Relaxed surfaces of LaNb3O6 (P6322)

Miller indices refer to the conventional cell with roughly a = 5.1 Å, c = 12.3 Å. A slab's termination, or an adsorbate's site, needn't be the most stable one. Unless it was free, the lattice is the bulk crystal's, which may come from another functional.

A (20-23) slab (12 La, 36 Nb and 72 O atoms), relaxed in r2SCAN with the first 46 atoms held:
120
Lattice="5.0653 0 0 2.5327 27.8535 0 0 0 26.9765" pbc="T T F"
Nb 1.692 4.024 11.398
O 3.388 16.461 11.424
O 5.902 19.449 11.354
Nb 3.385 10.818 11.714
O 6.742 23.254 11.742
O 4.21 26.235 11.686
O 3.388 5.174 12.004
Nb 1.692 17.612 12.03
O 0.836 2.186 12.074
O 1.696 11.96 12.336
O 4.225 8.976 12.398
Nb 3.373 24.396 12.364
La 2.533 27.794 12.52
Nb 4.214 3.336 12.681
O 5.906 15.777 12.701
O 3.373 18.749 12.661
La 5.065 6.732 12.842
Nb 5.906 10.13 12.997
O 4.229 22.566 13.025
O 6.757 25.55 12.963
O 0.836 4.486 13.287
Nb 4.225 16.914 13.331
O 3.388 1.498 13.357
O 4.21 11.272 13.619
Nb 5.917 23.708 13.647
O 1.677 8.291 13.675
O 5.921 18.065 13.937
Nb 1.692 2.649 13.964
O 3.369 15.077 14.007
Nb 3.373 9.433 14.297
O 6.757 21.866 14.331
O 4.229 24.85 14.269
La 2.533 12.831 14.453
O 0.841 0.814 14.634
O 3.373 3.786 14.594
Nb 1.681 16.227 14.614
La 2.533 19.622 14.775
O 1.692 10.587 14.896
Nb 3.373 23.02 14.93
O 4.229 7.603 14.958
O 3.369 17.377 15.22
Nb 4.225 1.951 15.264
O 5.921 14.389 15.29
Nb 0.852 8.745 15.58
O 4.21 21.182 15.608
O 6.742 24.162 15.552
O 3.744 0.358 7.707
O 1.362 7.113 7.934
Nb 5.837 12.721 7.922
O 4.235 25.621 7.954
O 3.253 4.297 8.287
Nb 4.318 19.534 8.259
O 4.431 13.952 8.417
O 1.736 10.984 8.53
Nb 5.726 26.584 8.531
La 2.516 1.974 8.74
O 5.738 20.746 8.792
Nb 1.774 5.519 8.883
O 3.353 17.901 8.854
La 2.583 8.679 9.039
Nb 3.392 12.18 9.099
O 6.779 24.952 9.055
O 0.838 3.673 9.423
O 4.292 27.688 9.429
Nb 6.74 18.972 9.459
O 3.347 6.57 9.626
O 1.675 13.293 9.686
O 4.223 10.35 9.811
Nb 3.417 25.835 9.803
O 3.382 20.132 10.023
Nb 4.194 4.744 10.099
O 5.89 17.158 10.136
Nb 5.921 11.478 10.436
O 6.809 26.991 10.397
La 5.048 14.915 10.529
O 4.232 23.996 10.451
O 0.831 5.877 10.719
O 3.373 2.884 10.756
Nb 4.196 18.303 10.765
La 5.085 21.728 10.876
O 4.228 12.661 10.997
O 1.703 9.655 11.093
Nb 5.922 25.133 11.053
O 0.868 3.088 15.875
Nb 4.21 15.519 15.889
O 3.379 0.094 15.977
O 4.23 9.895 16.208
Nb 5.932 22.3 16.228
O 1.714 6.897 16.277
La 5.075 25.68 16.434
Nb 1.665 1.254 16.531
O 5.888 16.676 16.539
O 3.348 13.673 16.56
Nb 3.403 8.06 16.829
La 2.523 4.645 16.928
O 6.767 20.442 16.885
O 4.25 23.437 16.853
O 3.363 2.386 17.171
Nb 1.648 14.791 17.207
O 4.248 6.243 17.34
O 3.387 27.281 17.293
Nb 3.435 21.569 17.508
O 1.686 9.056 17.576
O 5.846 12.958 17.655
Nb 4.21 0.588 17.846
O 3.341 15.902 17.855
Nb 0.695 7.238 18.077
O 4.3 19.747 18.21
O 6.837 22.595 18.162
La 5.099 10.845 18.26
Nb 4.26 14.008 18.411
O 0.827 1.663 18.452
La 4.918 17.506 18.474
O 5.739 26.673 18.528
O 4.302 8.49 18.658
Nb 5.851 20.938 18.693
O 1.588 5.757 18.77
O 5.744 15.266 19.012
Nb 1.795 0.042 19.051
O 3.871 12.4 19.354

A (11-24) slab (12 La, 36 Nb and 72 O atoms), relaxed in r2SCAN with the first 46 atoms held:
120
Lattice="8.7734 0 0 0 15.915 0 0 0 27.0767" pbc="T T F"
O 0.009 3.591 11.429
O 2.913 3.589 11.432
O 5.851 3.579 11.444
O 1.473 15.886 11.73
O 4.378 15.889 11.727
O 7.309 15.876 11.742
La 1.462 5.488 11.909
La 7.311 13.445 11.909
O 1.473 11.004 12.089
O 4.378 11.002 12.092
O 7.309 11.014 12.077
O 0.009 7.384 12.39
O 2.913 7.386 12.387
O 5.851 7.396 12.375
Nb 1.456 8.931 12.557
Nb 4.387 8.924 12.566
Nb 7.318 8.931 12.557
Nb 0 0.439 13.206
Nb 2.931 0.432 13.214
Nb 5.842 0.432 13.214
O 1.465 1.967 13.397
O 4.396 1.979 13.382
O 7.3 1.977 13.385
O 2.922 14.264 13.695
O 5.86 14.274 13.683
O 8.765 14.276 13.68
La 5.849 3.875 13.862
La 2.924 11.833 13.862
O 2.922 9.402 14.03
O 5.86 9.392 14.042
O 8.765 9.389 14.045
O 1.465 5.784 14.328
O 4.396 5.772 14.343
O 7.3 5.774 14.34
Nb 0 7.312 14.519
Nb 2.931 7.319 14.511
Nb 5.842 7.319 14.511
Nb 1.456 14.734 15.168
Nb 4.387 14.742 15.159
Nb 7.318 14.734 15.168
O 0.009 0.367 15.335
O 2.913 0.364 15.338
O 5.851 0.355 15.35
O 1.473 12.662 15.636
O 4.378 12.664 15.633
O 7.309 12.652 15.648
O 7.302 14.081 7.924
O 7.306 2.886 7.961
O 1.439 3.175 7.999
O 4.394 3.179 7.987
La 1.424 9.127 8.162
O 4.332 14.089 8.222
La 7.347 0.6 8.273
O 2.911 10.799 8.346
O 1.433 14.18 8.289
O 8.732 10.813 8.359
O 5.86 10.905 8.417
Nb 7.271 12.408 8.73
Nb 4.416 12.315 8.773
Nb 1.423 12.401 8.758
Nb 2.918 3.674 9.249
Nb 5.815 3.606 9.255
Nb 0.021 3.658 9.252
O 7.243 5.131 9.384
O 1.451 5.142 9.587
O 4.42 5.169 9.559
O 5.855 1.532 9.817
O 0.003 1.562 9.815
O 2.921 1.627 9.81
La 2.964 15.17 9.807
La 5.851 6.825 10.115
O 2.907 12.689 10.215
O 5.828 12.668 10.237
O 8.77 12.657 10.226
O 1.464 8.986 10.38
O 4.403 8.989 10.408
O 7.293 8.992 10.403
Nb 5.844 10.533 10.6
Nb 8.751 10.549 10.619
Nb 2.941 10.566 10.606
Nb 1.459 2.055 11.277
Nb 4.381 2.062 11.266
Nb 7.322 2.054 11.285
La 7.314 10.216 15.795
La 1.435 2.221 15.857
O 1.474 7.808 16.012
O 4.386 7.806 16.013
O 7.313 7.804 15.971
O 0.018 4.141 16.297
O 5.872 4.147 16.277
O 2.941 4.151 16.291
Nb 1.468 5.701 16.464
Nb 4.407 5.696 16.471
Nb 7.332 5.708 16.478
Nb 2.909 13.115 17.14
Nb 5.833 13.115 17.109
Nb 0.017 13.161 17.121
O 1.465 14.604 17.241
O 4.386 14.671 17.294
O 7.266 14.678 17.284
O 2.923 10.987 17.571
La 5.684 0.641 17.668
La 2.928 8.572 17.66
O 5.851 10.953 17.67
O 8.759 10.967 17.66
O 0.016 6.054 17.93
O 5.876 6.065 17.911
O 2.944 6.15 17.972
O 1.453 2.68 18.203
O 4.569 2.569 18.342
Nb 2.954 4.108 18.329
Nb 5.915 4.097 18.381
Nb 8.763 4.09 18.395
Nb 1.421 11.548 19.011
Nb 4.408 11.553 19.015
Nb 7.314 11.607 19.044
O 5.839 12.995 19.205
O 8.772 12.987 19.214
O 2.923 12.883 19.293
O 7.329 4.03 19.721
